Relaxed structures from a DFT study of the aqueous cleavage of the Si-H bond of SiH2(GeH3)-H (a cluster model of SiGe) by HF2⁻; 3 further explicit waters

They can include metastable forms and fragments. Learned potentials proposed many of the starting structures.

The reactants' complex (2 F, 1 Ge, 13 H, 3 O and 1 Si atoms, charge -1, singlet), relaxed in B3LYP-D4 in a continuum of water:
20
pbc="F F F"
Ge -0.914 2.586 -0.519
Si -1.065 0.552 -1.764
H -0.036 0.526 -2.835
F -1.012 -2.434 1.693
F 0.131 -3.462 0.003
O 2.047 0.376 0.718
O 2.142 -1.873 -0.954
O -0.182 0.004 2.274
H -1.508 3.76 -1.326
H 0.551 2.935 -0.185
H -1.694 2.474 0.808
H -0.873 -0.624 -0.883
H -2.406 0.455 -2.399
H -0.432 -2.961 0.827
H 1.908 1.197 0.223
H 1.231 0.277 1.271
H 1.416 -2.443 -0.621
H 2.106 -1.072 -0.384
H -0.529 -0.896 2.048
H -0.88 0.62 2.006

The products' complex (2 F, 1 Ge, 13 H, 3 O and 1 Si atoms, charge -1, singlet), relaxed in B3LYP-D4 in a continuum of water:
20
pbc="F F F"
Ge 1.071 1.518 -0.456
Si 1.378 0.346 1.617
H -1.833 1.978 1.575
F 2.185 1.692 2.382
F 0.522 -1.133 0.831
O -1.76 -1.693 -2.231
O -2.15 -0.95 0.473
O 1.013 -1.988 -1.69
H 1.235 3.054 -0.329
H -0.314 1.269 -1.097
H 2.108 1.064 -1.517
H 0.295 0.332 2.633
H 2.557 -0.54 1.792
H 1.514 -1.267 -2.103
H -2.011 -1.402 -1.328
H 0.897 -1.698 -0.757
H -2.359 -0.011 0.594
H -2.372 2.255 1.113
H -1.185 -1.011 0.658
H -0.788 -1.813 -2.16

An intermediate (2 F, 1 Ge, 13 H, 3 O and 1 Si atoms, charge -1, singlet), relaxed in B3LYP-D4 in a continuum of water:
20
pbc="F F F"
Ge 4.106 -1.09 0.933
Si 1.669 -0.537 0.903
H 1.255 -1.876 1.396
F -0.217 -0.108 0.883
F -5.117 1.444 -1.326
O -1.064 2.236 -0.072
O -2.787 0.915 -1.722
O -1.912 -1.449 -0.677
H 4.709 -1.482 2.325
H 5.075 0.049 0.465
H 4.553 -2.291 0.031
H 1.651 -0.259 -0.557
H 1.812 0.591 1.859
H -4.137 1.219 -1.477
H -0.32 2.665 -0.522
H -0.687 1.408 0.314
H -2.562 0.002 -1.404
H -2.188 1.497 -1.186
H -2.559 -1.907 -0.119
H -1.28 -1.025 -0.047
